Relaxed surfaces of HfSc4SiAs4O20 (I41/a)

Miller indices refer to the conventional cell with roughly a = 15.0 Å, c = 6.1 Å. A slab's termination, or an adsorbate's site, needn't be the most stable one. Unless it was free, the lattice is the bulk crystal's, which may come from another functional.

A (100) slab (16 As, 4 Hf, 80 O, 16 Sc and 4 Si atoms), relaxed in r2SCAN:
120
Lattice="6.0787 0 0 0 14.9885 0 0 0 30.7051" pbc="T T F"
O 3.171 1.854 7.509
O 1.388 9.348 7.509
O 5.802 0.589 7.917
O 4.836 8.083 7.917
As 4.508 1.513 8.473
As 0.051 9.008 8.473
Sc 1.424 1.572 8.788
Sc 3.135 9.067 8.788
O 4.188 5.157 9.013
O 0.371 12.651 9.013
O 5.545 2.744 9.09
O 5.093 10.238 9.09
O 1.813 3.512 9.449
O 2.746 11.006 9.449
O 3.507 0.897 9.751
O 1.052 8.391 9.751
As 3.018 4.57 10.026
As 1.541 12.064 10.026
Sc 5.918 4.524 10.211
Sc 4.72 12.019 10.211
O 1.107 0.591 10.539
O 3.452 8.085 10.539
O 1.847 5.68 10.583
O 2.712 13.174 10.583
O 5.625 6.404 11.099
O 5.013 13.899 11.099
O 4.025 3.925 11.239
O 0.534 11.419 11.239
Si 0.018 0.011 11.625
Hf 3.085 0.007 11.586
Hf 1.474 7.502 11.586
Si 4.541 7.505 11.625
O 0.373 3.529 11.978
O 4.186 11.024 11.978
O 4.983 1.081 12.174
O 5.655 8.575 12.174
O 2.619 1.857 12.552
O 1.94 9.352 12.552
O 3.421 6.948 12.676
O 1.138 14.442 12.676
Sc 4.54 2.934 13.09
As 1.488 2.984 13.118
Sc 0.019 10.428 13.09
As 3.071 10.478 13.118
O 1.102 6.549 13.462
O 3.457 14.043 13.462
O 2.604 4.105 13.665
O 1.955 11.599 13.665
O 4.949 4.865 14.01
O 5.689 12.359 14.01
O 0.39 2.416 14.243
O 4.169 9.911 14.243
Sc 3.042 6.021 14.53
Sc 1.517 13.516 14.53
As 6.054 5.983 14.591
As 4.584 13.478 14.591
O 4.138 2.053 14.996
O 0.421 9.547 14.996
O 4.959 7.122 15.15
O 5.679 14.616 15.15
O 1.919 0.372 15.555
O 2.64 7.866 15.555
O 1.099 5.441 15.709
O 3.46 12.936 15.709
As 3.015 1.511 16.114
As 1.545 9.005 16.114
Sc 0.003 1.473 16.175
Sc 4.556 8.967 16.175
O 3.43 5.078 16.462
O 1.129 12.572 16.462
O 1.909 2.63 16.695
O 2.65 10.124 16.695
O 5.643 3.39 17.04
O 4.994 10.884 17.04
O 4.142 0.946 17.243
O 0.418 8.44 17.243
As 4.528 4.51 17.587
Sc 1.5 4.561 17.615
As 0.031 12.005 17.587
Sc 3.059 12.055 17.615
O 0.382 0.546 18.029
O 4.177 8.04 18.029
O 5.659 5.637 18.153
O 4.979 13.131 18.153
O 1.943 6.414 18.532
O 2.616 13.908 18.532
O 3.412 3.965 18.727
O 1.147 11.459 18.727
Hf 0.046 7.487 19.119
Si 3.058 7.483 19.08
Si 1.501 14.978 19.08
Hf 4.513 14.981 19.119
O 0.985 3.57 19.466
O 3.574 11.064 19.466
O 2.585 1.09 19.606
O 1.974 8.584 19.606
O 4.887 1.815 20.122
O 5.751 9.309 20.122
O 4.146 6.903 20.166
O 0.413 14.397 20.166
Sc 2.879 2.97 20.494
Sc 1.68 10.464 20.494
As 6.057 2.925 20.679
As 4.581 10.419 20.679
O 0.467 6.597 20.955
O 4.092 14.092 20.955
O 4.852 3.982 21.256
O 5.786 11.476 21.256
O 2.506 4.75 21.615
O 2.053 12.245 21.615
O 1.149 2.338 21.693
O 3.41 9.832 21.693
Sc 4.464 5.922 21.917
Sc 0.095 13.416 21.917
As 1.469 5.981 22.232
As 3.09 13.475 22.232
O 2.763 6.906 22.788
O 1.796 14.4 22.788
O 0.132 5.641 23.196
O 4.427 13.135 23.196

A (130) slab (24 As, 6 Hf, 120 O, 24 Sc and 6 Si atoms), relaxed in r2SCAN:
180
Lattice="6.0787 0 0 3.0393 23.6989 0 0 0 31.1961" pbc="T T F"
O 4.683 21.822 7.569
O 2.662 1.715 7.943
O 7.312 20.748 8.352
O 1.734 4.945 8.57
As 6.019 21.802 8.592
O 7.057 23.162 8.798
O 0.291 0.304 8.885
O 2.719 8.231 8.907
Sc 2.934 21.958 8.872
As 1.489 1.499 9.091
Sc 4.39 1.526 9.282
O 6.379 2.709 9.302
O 4.117 3.61 9.413
O 1.797 11.574 9.371
Si 2.978 4.791 9.609
Hf 6.123 4.772 9.748
O 4.138 5.965 9.755
O 6.408 6.878 9.903
O 2.793 14.889 9.881
O 5.012 21.607 9.997
As 1.529 8.097 10.055
Sc 4.439 8.012 10.228
O 6.427 9.305 10.21
O 4.174 10.178 10.318
O 7.912 18.228 10.323
O 2.503 1.288 10.449
As 3.014 11.407 10.496
Sc 6.144 11.375 10.674
O 4.202 12.619 10.678
O 6.465 13.51 10.817
O 8.688 21.546 10.841
O 1.956 4.596 10.92
As 7.644 14.726 10.981
Sc 4.55 14.686 11.226
O 6.482 15.949 11.167
O 4.922 1.112 11.282
O 4.23 16.836 11.278
O 2.544 7.892 11.413
As 3.029 18.02 11.457
Sc 6.188 18.051 11.647
O 4.192 19.268 11.618
O 5.676 4.449 11.759
O 1.985 11.225 11.858
O 6.507 20.123 11.899
Hf 4.584 21.319 12.012
Si 7.598 21.333 12.052
O 6.489 22.526 12.237
O 4.922 7.77 12.257
O 4.134 23.392 12.338
O 2.593 14.523 12.357
Sc 3.018 0.876 12.514
As 6.044 0.942 12.53
O 1.083 2.178 12.703
O 5.683 11.102 12.699
O 3.442 3.008 12.799
O 8.095 17.8 12.812
Sc 1.538 4.266 12.938
As 4.535 4.258 13.007
O 3.442 5.516 13.176
O 4.97 14.399 13.22
O 8.722 21.139 13.225
O 1.085 6.344 13.304
Sc 2.986 7.592 13.529
As 6.069 7.6 13.475
O 5.696 17.688 13.645
O 7.165 8.852 13.662
O 4.951 0.749 13.781
O 3.441 9.68 13.768
As 4.568 10.905 13.943
Sc 1.518 10.976 13.926
O 3.453 12.165 14.114
O 4.965 21.018 14.101
O 5.66 4.091 14.233
O 7.183 13.02 14.24
Hf 3.024 14.223 14.401
Si 6.083 14.22 14.42
O 2.622 0.652 14.611
O 7.188 15.418 14.593
O 4.95 7.419 14.729
O 3.462 16.275 14.72
As 4.583 17.53 14.896
Sc 7.609 17.472 14.874
O 1.916 3.984 15.055
O 3.462 18.761 15.055
O 5.667 10.733 15.191
O 7.201 19.595 15.152
As 6.096 20.841 15.35
Sc 3.029 20.858 15.282
O 7.195 22.096 15.52
O 2.615 7.287 15.583
O 4.983 14.042 15.613
O 3.443 22.932 15.676
As 1.502 0.488 15.846
Sc 4.57 0.471 15.914
O 0.397 1.735 16.044
O 1.932 10.596 16.005
O 4.137 2.568 16.141
O 5.682 17.346 16.141
As 3.016 3.799 16.3
Sc 6.068 3.858 16.322
O 4.136 5.054 16.476
O 2.648 13.91 16.467
O 6.489 5.912 16.603
O 4.977 20.677 16.586
Si 1.515 7.109 16.776
Hf 4.574 7.106 16.795
O 6.494 8.309 16.956
O 8.017 17.238 16.963
O 2.633 0.311 17.095
O 4.146 9.164 17.082
As 3.031 10.424 17.253
Sc 6.08 10.353 17.27
O 4.157 11.649 17.428
O 2.647 20.58 17.416
O 6.512 12.477 17.534
O 1.903 3.641 17.552
Sc 4.612 13.737 17.668
As 7.608 13.729 17.721
O 6.513 14.985 17.892
O 4.955 0.19 17.971
O 2.628 6.93 17.976
O 4.156 15.813 18.02
As 3.063 17.071 18.189
Sc 6.061 17.063 18.258
O 5.582 3.529 18.384
O 4.156 18.321 18.397
O 1.916 10.227 18.497
O 6.515 19.151 18.493
As 7.633 20.387 18.666
Sc 4.58 20.453 18.682
O 5.005 6.806 18.839
O 2.676 13.559 18.939
O 6.504 21.636 18.858
O 4.149 22.502 18.959
Si 3.04 23.695 19.144
Hf 3.015 0.01 19.184
O 1.091 1.206 19.297
O 5.614 10.104 19.338
O 8.001 16.88 19.437
Sc 1.41 3.278 19.549
O 3.406 2.061 19.579
As 4.569 3.309 19.74
O 5.054 13.437 19.783
O 3.368 4.493 19.918
O 2.677 20.217 19.914
O 1.117 5.38 20.029
Sc 3.048 6.643 19.97
As 6.033 6.603 20.215
O 5.643 16.733 20.276
O 1.133 7.819 20.379
O 8.029 23.482 20.355
O 3.396 8.71 20.518
Sc 1.455 9.954 20.522
As 4.584 9.922 20.7
O 5.095 20.041 20.747
O 5.765 3.101 20.873
O 3.424 11.151 20.878
O 7.25 12.024 20.986
Sc 3.159 13.318 20.968
As 6.07 13.232 21.141
O 5.625 23.421 21.2
O 4.805 6.44 21.315
O 7.27 14.451 21.293
O 3.46 15.364 21.441
Hf 7.554 16.557 21.448
Si 4.621 16.538 21.587
O 5.802 9.755 21.825
O 3.482 17.719 21.783
O 7.298 18.62 21.894
Sc 3.209 19.803 21.914
As 6.109 19.83 22.105
O 4.879 13.098 22.289
O 7.307 21.025 22.311
Sc 7.704 23.07 22.324
O 3.581 21.866 22.398
O 5.865 16.384 22.626
As 4.618 23.226 22.604
O 0.286 0.581 22.844
O 4.937 19.614 23.253
O 5.954 23.206 23.627

A (110) slab (8 As, 2 Hf, 40 O, 8 Sc and 2 Si atoms), relaxed in r2SCAN with the first 26 atoms held:
60
Lattice="6.0787 0 0 3.0393 10.5985 0 0 0 26.8991" pbc="T T F"
O 3.435 6.245 11.2
O 7.183 5.452 11.479
O 5.679 0.653 11.727
As 6.084 4.248 11.864
Sc 3.014 4.271 11.928
O 5.668 7.824 11.994
O 1.109 3.052 12.272
O 3.45 2.247 12.521
O 8.009 8.073 12.799
Sc 1.545 1.028 12.865
As 4.553 1.052 12.929
O 4.959 4.646 13.066
O 6.494 10.446 13.315
O 4.163 9.652 13.593
O 2.626 4.92 13.898
Sc 6.105 8.418 14.018
As 3.034 8.482 13.995
O 5.683 1.453 14.1
O 4.159 7.28 14.393
O 6.492 6.447 14.667
O 1.935 1.732 14.894
Si 1.52 5.299 15.046
Hf 4.559 5.299 15.046
O 8.014 8.867 15.199
O 6.492 4.151 15.426
O 4.159 3.319 15.699
O 2.802 2.933 7.521
O 6.259 4.137 8.113
As 1.51 3.211 8.568
O 4.852 10.171 8.674
Sc 4.508 3.021 8.825
O 6.546 1.901 9.06
O 4.181 1.058 9.264
O 5.777 6.991 9.614
Si 6.078 10.525 9.676
Hf 3.176 10.588 9.802
O 2.546 3.659 9.872
O 7.235 9.4 10.018
O 3.422 8.536 10.332
O 4.934 3.823 10.71
As 4.611 7.37 10.732
O 2.013 0.341 10.935
Sc 7.524 7.5 10.852
Sc 6.156 2.161 16.001
O 5.581 9.184 15.975
As 2.983 2.165 16.166
O 2.628 5.713 16.184
O 4.173 1.03 16.58
O 0.339 0.198 16.893
O 5.005 5.902 17.016
Sc 7.474 9.566 17.114
O 1.82 2.585 17.272
As 4.554 9.634 17.275
O 3.369 8.466 17.686
O 7.083 7.641 17.896
Sc 2.976 6.454 18.057
As 6.042 6.339 18.346
O 5.752 10.019 18.361
O 7.339 5.352 18.769
O 4.72 6.553 19.366

A (310) slab (24 As, 6 Hf, 120 O, 24 Sc and 6 Si atoms), relaxed in r2SCAN with the first 120 atoms held:
180
Lattice="6.0787 0 0 3.0393 23.6989 0 0 0 33.3589" pbc="T T F"
O 5.668 1.476 12.24
O 3.435 3.244 12.244
O 2.624 6.22 12.21
O 6.478 8 12.22
O 5.679 10.949 12.23
O 3.45 12.73 12.227
O 5.683 20.453 12.247
O 3.455 22.24 12.231
O 2.626 15.736 12.263
O 6.492 17.446 12.267
As 4.565 2.376 13.126
As 1.525 7.103 13.114
Sc 4.533 7.15 13.064
Sc 1.545 11.793 13.08
As 4.553 11.843 13.127
Hf 4.559 16.589 13.12
Si 7.598 16.589 13.12
As 4.553 21.335 13.114
Sc 1.494 2.33 13.176
Sc 7.624 21.385 13.161
O 3.439 1.479 14.02
O 5.663 3.259 14.031
O 6.474 6.236 13.997
O 2.629 8.003 14.001
O 3.455 10.939 14.009
O 5.683 12.726 13.994
O 6.492 15.732 13.973
O 2.626 17.442 13.977
O 3.45 20.449 14.014
O 5.679 22.229 14.011
O 1.106 0.857 14.637
O 1.915 3.863 14.616
O 4.144 5.65 14.601
O 4.97 8.586 14.61
O 7.203 10.353 14.614
O 1.935 13.33 14.579
O 4.159 15.11 14.59
O 4.959 18.059 14.6
O 7.188 19.84 14.597
O 8.012 22.846 14.633
Sc 6.105 14.26 15.434
Sc 3.014 18.903 15.45
Si 0 0 15.49
Hf 3.039 0 15.49
As 3.045 4.746 15.484
Sc 6.053 4.796 15.531
Sc 3.065 9.439 15.546
As 6.073 9.486 15.496
As 3.034 14.213 15.484
As 6.084 18.953 15.496
O 4.972 0.853 16.347
O 4.146 22.842 16.343
O 4.149 3.859 16.384
O 1.919 5.64 16.381
O 1.12 8.589 16.39
O 4.974 10.369 16.401
O 4.163 13.346 16.367
O 8.009 15.113 16.371
O 7.183 18.048 16.379
O 4.955 19.836 16.364
O 2.624 20.44 16.949
O 2.64 1.47 16.969
O 6.489 3.25 16.967
O 5.665 6.257 17.003
O 3.453 7.967 17.007
O 2.644 10.973 16.986
O 6.494 12.76 16.971
O 5.668 15.696 16.98
O 3.435 17.463 16.984
O 6.478 22.22 16.96
Sc 4.585 2.314 17.82
Sc 4.533 21.369 17.804
As 1.514 2.364 17.866
Hf 1.52 7.11 17.86
Si 4.559 7.11 17.86
Sc 4.585 11.905 17.9
As 7.593 11.856 17.854
Sc 7.573 16.549 17.916
As 4.565 16.596 17.866
As 7.604 21.323 17.854
O 0.415 1.459 18.749
O 2.644 3.246 18.734
O 3.453 6.253 18.713
O 5.665 7.963 18.717
O 6.474 20.455 18.736
O 8.708 22.222 18.741
O 6.489 10.969 18.753
O 2.64 12.75 18.751
O 3.439 15.699 18.76
O 5.663 17.478 18.771
O 4.974 3.851 19.319
O 1.12 5.63 19.33
O 1.919 8.579 19.339
O 4.149 10.36 19.337
O 4.144 19.87 19.341
O 4.97 22.806 19.349
O 4.163 0.874 19.354
O 4.972 13.367 19.373
O 7.185 15.077 19.377
O 7.994 18.083 19.356
As 3.034 0.006 20.236
As 6.073 4.733 20.224
Sc 3.065 4.78 20.174
Sc 6.053 9.424 20.19
As 3.045 9.473 20.236
Hf 3.039 14.219 20.23
Si 6.079 14.219 20.23
As 3.045 18.965 20.224
Sc 6.053 19.015 20.27
Sc 3.065 23.659 20.286
O 1.935 0.889 21.141
O 1.124 3.866 21.106
O 4.97 5.633 21.11
O 4.144 8.569 21.119
O 1.915 10.356 21.104
O 7.185 13.362 21.083
O 4.972 15.072 21.087
O 4.149 18.079 21.123
O 7.998 19.859 21.121
O 7.199 22.808 21.13
O 2.78 11.163 7.439
O 6.236 12.508 7.428
As 7.566 11.882 8.246
Sc 4.487 11.824 8.576
O 2.532 12.843 9.229
O 6.525 10.943 9.284
O 4.173 10.245 9.842
O 4.875 13.466 9.817
O 7.866 18.277 9.815
O 4.393 19.629 9.811
O 1.796 8.661 9.945
O 7.25 15.165 9.901
As 3.064 19.008 10.639
Si 3.034 9.392 10.702
As 6.082 14.295 10.69
Hf 6.208 9.532 10.778
Sc 2.905 14.216 10.843
Sc 6.14 18.926 10.916
O 4.195 8.51 11.484
O 2.02 10.332 11.649
O 7.1 13.312 11.641
O 4.92 15.177 11.572
O 4.09 18.024 11.646
O 8.064 19.988 11.578
O 5.572 1.509 21.71
O 3.509 12.784 21.704
O 6.579 17.49 21.711
O 5.665 20.483 21.722
O 3.458 22.186 21.73
O 3.377 3.395 21.827
O 5.613 10.82 21.771
O 2.681 15.631 21.771
Sc 7.536 11.883 22.435
Sc 4.697 16.589 22.502
Sc 1.403 2.341 22.562
Si 4.563 21.331 22.571
Hf 7.601 21.329 22.616
As 4.558 2.51 22.666
As 4.534 11.8 22.711
As 7.597 16.505 22.659
O 6.433 15.628 23.444
O 3.476 20.437 23.415
O 5.655 22.218 23.418
O 5.768 3.317 23.475
O 3.204 11.178 23.539
O 5.811 12.529 23.536
O 2.73 17.325 23.537
O 3.375 1.639 23.555
O 1.015 0.985 24.131
O 5.085 17.946 24.123
O 7.144 19.908 24.075
O 8.064 22.734 24.093
Sc 2.977 -0.002 24.778
Sc 3.132 18.957 24.773
As 6.05 0.013 25.104
As 6.127 18.924 25.087
O 4.724 0.655 25.916
O 7.459 18.292 25.899
O 4.835 19.642 25.897
O 4.307 23.001 25.91
